Relaxed surfaces of BiInO3 (Pna21)

Miller indices refer to the conventional cell with roughly a = 6.1 Å, b = 5.7 Å, c = 8.4 Å. A slab's termination, or an adsorbate's site, needn't be the most stable one. Unless it was free, the lattice is the bulk crystal's, which may come from another functional.

A (100) slab with H added as an adsorbate (8 Bi, 1 H, 8 In and 24 O atoms), relaxed in r2SCAN+rVV10 with the first 28 atoms held:
41
Lattice="5.6018 0 0 0 8.339 0 0 0 25.8307" pbc="T T F"
O 4.478 1.81 6.172
O 4.628 5.806 6.175
Bi 5.387 8.319 6.671
O 2.101 3.941 6.836
In 2.795 2.008 7.314
In 2.895 5.907 7.298
Bi 0 4.292 7.361
O 3.457 8.011 7.515
O 1.027 1.141 8.209
O 0.974 6.143 8.16
O 3.91 5.332 9.077
O 3.662 1.915 9.255
Bi 2.851 8.254 9.828
O 0.703 3.844 9.866
In 0.044 1.839 10.071
In 0.051 5.957 10.183
O 4.987 8.008 10.36
Bi 2.823 4.12 10.619
O 1.919 6.065 11.223
O 1.726 1.189 11.347
O 4.527 5.359 11.984
O 4.72 1.896 12.108
Bi 0.022 8.289 12.712
O 2.187 3.839 12.971
In 2.852 1.788 13.147
In 2.845 6.008 13.26
Bi 0.05 4.085 13.503
O 3.504 8.013 13.465
O 1.086 1.186 14.248
O 0.883 6.091 14.151
O 3.847 5.193 15.04
O 3.785 2.152 15.144
O 0.842 3.815 15.875
Bi 2.868 8.277 15.936
In 0.16 1.722 16.074
In 0.013 6.044 16.113
Bi 2.882 3.667 16.515
O 4.951 8.122 16.5
O 2.015 1.548 17.116
O 1.899 6.334 17.214
H 1.685 6.586 18.122

A (100) slab with H added as an adsorbate (8 Bi, 1 H, 8 In and 24 O atoms, net moment 1 μB), relaxed in r2SCAN+rVV10 with the first 28 atoms held:
41
Lattice="5.6018 0 0 0 8.339 0 0 0 25.8307" pbc="T T F"
O 4.478 1.81 6.172
O 4.628 5.806 6.175
Bi 5.387 8.319 6.671
O 2.101 3.941 6.836
In 2.795 2.008 7.314
In 2.895 5.907 7.298
Bi 0 4.292 7.361
O 3.457 8.011 7.515
O 1.027 1.141 8.209
O 0.974 6.143 8.16
O 3.91 5.332 9.077
O 3.662 1.915 9.255
Bi 2.851 8.254 9.828
O 0.703 3.844 9.866
In 0.044 1.839 10.071
In 0.051 5.957 10.183
O 4.987 8.008 10.36
Bi 2.823 4.12 10.619
O 1.919 6.065 11.223
O 1.726 1.189 11.347
O 4.527 5.359 11.984
O 4.72 1.896 12.108
Bi 0.022 8.289 12.712
O 2.187 3.839 12.971
In 2.852 1.788 13.147
In 2.845 6.008 13.26
Bi 0.05 4.085 13.503
O 3.504 8.013 13.465
O 1.108 1.177 14.223
O 0.882 6.072 14.202
O 3.846 5.163 14.993
O 3.836 2.163 15.158
O 0.868 3.757 15.851
Bi 2.879 8.249 15.945
In 0.198 1.698 16.032
In 5.599 6.001 16.206
Bi 2.908 3.703 16.471
O 4.952 8.157 16.491
O 2.012 1.52 17.109
O 1.997 6.295 17.175
H 1.843 6.474 18.112

A (100) slab with H added as an adsorbate (8 Bi, 1 H, 8 In and 24 O atoms, net moment 1 μB), relaxed in r2SCAN+rVV10 with the first 28 atoms held:
41
Lattice="5.6018 0 0 0 8.339 0 0 0 25.8307" pbc="T T F"
O 4.478 1.81 6.172
O 4.628 5.806 6.175
Bi 5.387 8.319 6.671
O 2.101 3.941 6.836
In 2.795 2.008 7.314
In 2.895 5.907 7.298
Bi 0 4.292 7.361
O 3.457 8.011 7.515
O 1.027 1.141 8.209
O 0.974 6.143 8.16
O 3.91 5.332 9.077
O 3.662 1.915 9.255
Bi 2.851 8.254 9.828
O 0.703 3.844 9.866
In 0.044 1.839 10.071
In 0.051 5.957 10.183
O 4.987 8.008 10.36
Bi 2.823 4.12 10.619
O 1.919 6.065 11.223
O 1.726 1.189 11.347
O 4.527 5.359 11.984
O 4.72 1.896 12.108
Bi 0.022 8.289 12.712
O 2.187 3.839 12.971
In 2.852 1.788 13.147
In 2.845 6.008 13.26
Bi 0.05 4.085 13.503
O 3.504 8.013 13.465
O 0.875 6.063 14.149
O 1.124 1.15 14.241
O 3.894 5.224 14.95
O 3.746 1.976 15.223
Bi 2.965 8.267 15.835
O 0.856 3.762 15.858
In 0.142 1.762 15.981
In 0.074 6.033 16.229
O 5.009 8.118 16.433
Bi 2.877 4.274 16.612
O 2.039 6.158 16.988
O 1.752 1.322 17.367
H 1.409 0.721 18.042

A (100) slab (8 Bi, 8 In and 24 O atoms), relaxed in r2SCAN+rVV10 with the first 28 atoms held:
40
Lattice="5.6018 0 0 0 8.339 0 0 0 25.8307" pbc="T T F"
O 4.478 1.81 6.172
O 4.628 5.806 6.175
Bi 5.387 8.319 6.671
O 2.101 3.941 6.836
In 2.795 2.008 7.314
In 2.895 5.907 7.298
Bi 0 4.292 7.361
O 3.457 8.011 7.515
O 1.027 1.141 8.209
O 0.974 6.143 8.16
O 3.91 5.332 9.077
O 3.662 1.915 9.255
Bi 2.851 8.254 9.828
O 0.703 3.844 9.866
In 0.044 1.839 10.071
In 0.051 5.957 10.183
O 4.987 8.008 10.36
Bi 2.823 4.12 10.619
O 1.919 6.065 11.223
O 1.726 1.189 11.347
O 4.527 5.359 11.984
O 4.72 1.896 12.108
Bi 0.022 8.289 12.712
O 2.187 3.839 12.971
In 2.852 1.788 13.147
In 2.845 6.008 13.26
Bi 0.05 4.085 13.503
O 3.504 8.013 13.465
O 0.86 6.087 14.072
O 1.112 1.161 14.255
O 3.829 5.31 15.122
O 3.781 1.975 15.167
O 0.664 3.845 15.811
Bi 2.807 0.132 15.968
In 0.1 1.745 16.032
In 5.596 6.181 16.013
O 4.912 8.117 16.489
Bi 2.588 4.153 16.665
O 1.832 1.648 17.159
O 1.671 5.976 17.16

A (100) slab (8 Bi, 8 In and 24 O atoms), relaxed in HSE06+D4 with the first 28 atoms held:
40
Lattice="5.6018 0 0 0 8.339 0 0 0 25.8307" pbc="T T F"
O 4.478 1.81 6.172
O 4.628 5.806 6.175
Bi 5.387 8.319 6.671
O 2.101 3.941 6.836
In 2.795 2.008 7.314
In 2.895 5.907 7.298
Bi 0 4.292 7.361
O 3.457 8.011 7.515
O 1.027 1.141 8.209
O 0.974 6.143 8.16
O 3.91 5.332 9.077
O 3.662 1.915 9.255
Bi 2.851 8.254 9.828
O 0.703 3.844 9.866
In 0.044 1.839 10.071
In 0.051 5.957 10.183
O 4.987 8.008 10.36
Bi 2.823 4.12 10.619
O 1.919 6.065 11.223
O 1.726 1.189 11.347
O 4.527 5.359 11.984
O 4.72 1.896 12.108
Bi 0.022 8.289 12.712
O 2.187 3.839 12.971
In 2.852 1.788 13.147
In 2.845 6.008 13.26
Bi 0.05 4.085 13.503
O 3.504 8.013 13.465
O 0.858 6.066 14.072
O 1.11 1.149 14.237
O 3.811 5.323 15.131
O 3.782 1.95 15.16
O 0.665 3.81 15.765
Bi 2.813 0.142 15.949
In 0.103 1.722 16.007
In 5.576 6.195 15.992
O 4.895 8.113 16.478
Bi 2.554 4.166 16.637
O 1.825 1.622 17.13
O 1.61 5.939 17.162

A (100) slab with H added as an adsorbate (8 Bi, 1 H, 8 In and 24 O atoms, net moment 1 μB), relaxed in HSE06+D4 with the first 28 atoms held:
41
Lattice="5.6018 0 0 0 8.339 0 0 0 25.8307" pbc="T T F"
O 4.478 1.81 6.172
O 4.628 5.806 6.175
Bi 5.387 8.319 6.671
O 2.101 3.941 6.836
In 2.795 2.008 7.314
In 2.895 5.907 7.298
Bi 0 4.292 7.361
O 3.457 8.011 7.515
O 1.027 1.141 8.209
O 0.974 6.143 8.16
O 3.91 5.332 9.077
O 3.662 1.915 9.255
Bi 2.851 8.254 9.828
O 0.703 3.844 9.866
In 0.044 1.839 10.071
In 0.051 5.957 10.183
O 4.987 8.008 10.36
Bi 2.823 4.12 10.619
O 1.919 6.065 11.223
O 1.726 1.189 11.347
O 4.527 5.359 11.984
O 4.72 1.896 12.108
Bi 0.022 8.289 12.712
O 2.187 3.839 12.971
In 2.852 1.788 13.147
In 2.845 6.008 13.26
Bi 0.05 4.085 13.503
O 3.504 8.013 13.465
O 0.874 6.042 14.136
O 1.127 1.138 14.221
O 3.884 5.214 14.933
O 3.762 1.955 15.21
O 0.868 3.742 15.834
Bi 2.989 8.283 15.815
In 0.158 1.753 15.952
In 0.077 6.042 16.212
O 5.012 8.122 16.402
Bi 2.862 4.283 16.579
O 2.035 6.143 16.962
O 1.743 1.315 17.349
H 1.401 0.711 18.015
